Relaxed structures from a DFT study of Mn at the Σ7 (321)[-111] symmetric tilt grain boundary in fcc Rh

They can include metastable forms and reference structures, such as a clean host or a free molecule. Learned potentials proposed many of the starting structures, and made any amorphous part.

A bicrystal and its third vector (MnRh143, net moment 2.5 μB), relaxed in r2SCAN:
144
Lattice="8.7772 -4.1051 0 2.1943 8.2103 0.0008 0.0011 0.0022 24.8786" pbc="T T T"
Rh 4.857 -0.433 0.523
Rh 2.663 3.673 0.525
Rh 9.246 3.672 0.524
Rh 2.853 1.187 0.845
Rh 9.439 1.187 0.847
Rh 7.241 5.291 0.846
Rh 9.317 -1.679 1.377
Rh 7.12 2.427 1.379
Rh 4.927 6.53 1.376
Rh 0.513 -0.155 1.9
Rh 7.096 -0.155 1.9
Rh 4.901 3.95 1.904
Rh 7.135 -2.773 2.422
Rh 4.94 1.328 2.426
Rh 2.747 5.434 2.427
Rh 4.929 -1.33 2.948
Rh 2.733 2.772 2.948
Rh 9.32 2.778 2.95
Rh 2.729 0.138 3.404
Rh 9.312 0.138 3.408
Rh 7.118 4.244 3.404
Rh 0.547 1.614 3.938
Rh 7.136 1.616 3.922
Rh 4.939 5.715 3.935
Rh 7.132 -1.026 4.442
Rh 4.941 3.074 4.445
Rh 2.749 7.181 4.442
Rh 4.94 0.43 4.969
Rh 2.746 4.536 4.971
Rh 9.327 4.53 4.961
Rh 4.943 -2.21 5.465
Rh 2.748 1.892 5.47
Rh 9.328 1.89 5.469
Rh 2.726 -0.745 5.947
Rh 9.313 -0.739 5.959
Rh 7.127 3.364 5.952
Rh 0.553 0.742 6.489
Rh 7.133 0.737 6.493
Rh 4.947 4.845 6.491
Rh 7.127 -1.894 6.967
Rh 4.939 2.204 6.976
Rh 2.743 6.321 6.971
Rh 4.937 -0.435 7.479
Rh 2.739 3.669 7.475
Rh 9.319 3.672 7.472
Rh 2.748 1.023 7.998
Rh 9.317 1.026 7.996
Rh 7.133 5.147 7.999
Rh 9.32 -1.613 8.502
Rh 7.129 2.497 8.503
Rh 4.938 6.598 8.506
Rh 0.56 -0.14 9.029
Mn 7.138 -0.14 9.042
Rh 4.947 3.966 9.037
Rh 7.139 -2.777 9.491
Rh 4.952 1.331 9.498
Rh 2.748 5.434 9.49
Rh 4.933 -1.333 10.022
Rh 2.728 2.782 10.015
Rh 9.315 2.76 10.018
Rh 2.777 0.154 10.532
Rh 9.356 0.155 10.542
Rh 7.166 4.257 10.537
Rh 0.553 1.679 11.056
Rh 7.142 1.669 11.063
Rh 4.941 5.779 11.065
Rh 7.037 -1.176 11.594
Rh 4.819 2.916 11.6
Rh 2.63 7.027 11.589
Rh 5.018 0.432 11.916
Rh 2.826 4.544 11.92
Rh 9.4 4.539 11.913
Rh 1.724 0.435 12.96
Rh 8.312 0.441 12.969
Rh 6.115 4.536 12.961
Rh 3.725 -1.188 13.28
Rh 1.533 2.919 13.28
Rh 8.121 2.929 13.293
Rh 6.044 -2.422 13.815
Rh 3.85 1.683 13.812
Rh 1.658 5.789 13.817
Rh 6.071 0.159 14.344
Rh 3.876 4.264 14.342
Rh 10.459 4.265 14.341
Rh 8.225 -1.326 14.867
Rh 6.031 2.777 14.867
Rh 3.837 6.884 14.866
Rh 1.655 1.333 15.384
Rh 8.241 1.334 15.389
Rh 6.044 5.44 15.385
Rh 3.854 -0.135 15.843
Rh 1.66 3.969 15.844
Rh 8.242 3.971 15.844
Rh 6.034 -1.609 16.375
Rh 3.84 2.496 16.373
Rh 10.424 2.497 16.376
Rh 8.228 -3.074 16.88
Rh 6.033 1.031 16.881
Rh 3.839 5.135 16.881
Rh 1.644 -0.43 17.406
Rh 8.226 -0.43 17.408
Rh 6.032 3.676 17.407
Rh 1.643 2.214 17.905
Rh 8.226 2.216 17.907
Rh 6.032 6.32 17.906
Rh 3.848 0.743 18.389
Rh 1.654 4.848 18.389
Rh 8.237 4.849 18.389
Rh 6.03 -0.736 18.928
Rh 3.836 3.369 18.926
Rh 10.419 3.369 18.928
Rh 8.235 -2.208 19.412
Rh 6.041 1.898 19.412
Rh 3.846 6.003 19.411
Rh 1.652 0.437 19.91
Rh 8.235 0.436 19.911
Rh 6.04 4.542 19.911
Rh 3.845 -1.024 20.436
Rh 1.651 3.081 20.436
Rh 8.234 3.082 20.436
Rh 6.038 -2.489 20.942
Rh 3.843 1.617 20.941
Rh 1.649 5.721 20.942
Rh 6.024 0.142 21.472
Rh 3.83 4.247 21.472
Rh 10.413 4.247 21.473
Rh 8.222 -1.327 21.931
Rh 6.028 2.778 21.932
Rh 3.833 6.883 21.932
Rh 1.653 1.334 22.451
Rh 8.236 1.333 22.451
Rh 6.042 5.439 22.452
Rh 3.808 -0.15 22.974
Rh 1.614 3.955 22.974
Rh 8.197 3.954 22.975
Rh 6.027 -1.675 23.502
Rh 3.832 2.43 23.503
Rh 10.415 2.429 23.504
Rh 8.343 -2.915 24.033
Rh 6.149 1.189 24.033
Rh 3.954 5.295 24.034
Rh 1.57 -0.428 24.353
Rh 8.153 -0.429 24.355
Rh 5.958 3.675 24.353

A bicrystal and its third vector (MnRh47, net moment 2.7 μB), relaxed in r2SCAN:
48
Lattice="4.3886 4.1051 -0.0002 -2.1943 4.1051 0.0018 -0.0074 0.0068 24.8772" pbc="T T T"
Rh 2.66 3.676 0.525
Rh 0.66 5.297 0.846
Rh 0.538 2.432 1.381
Rh -1.682 3.954 1.897
Rh 2.744 5.439 2.422
Rh 2.737 2.782 2.953
Rh 0.532 4.248 3.404
Rh 0.55 1.619 3.922
Rh -1.641 3.077 4.443
Rh 2.742 4.529 4.966
Rh 0.552 5.998 5.471
Rh 0.528 3.361 5.956
Rh 0.55 0.741 6.494
Rh 2.75 6.32 6.972
Rh 2.739 3.671 7.48
Rh 0.552 5.145 7.996
Rh 0.545 2.498 8.502
Mn -1.644 3.964 9.039
Rh 2.743 5.434 9.496
Rh 2.717 2.765 10.029
Rh 0.574 4.26 10.546
Rh 0.537 1.661 11.048
Rh 2.633 7.033 11.6
Rh 2.818 4.546 11.92
Rh -0.482 4.553 12.965
Rh 1.518 2.934 13.284
Rh 1.643 5.795 13.817
Rh 3.861 4.273 14.344
Rh -0.567 2.787 14.866
Rh -0.553 5.449 15.386
Rh 1.644 3.98 15.841
Rh 1.632 6.612 16.376
Rh 3.825 5.146 16.881
Rh -0.564 3.687 17.406
Rh 1.629 2.226 17.906
Rh 1.639 4.859 18.388
Rh 1.628 7.486 18.928
Rh -0.557 1.909 19.41
Rh -0.556 4.553 19.91
Rh 1.638 3.093 20.435
Rh 1.636 5.734 20.941
Rh 3.817 4.259 21.47
Rh -0.567 2.79 21.931
Rh -0.555 5.452 22.451
Rh 1.603 3.969 22.974
Rh 1.624 6.551 23.501
Rh -0.449 1.201 24.032
Rh -0.637 3.687 24.351
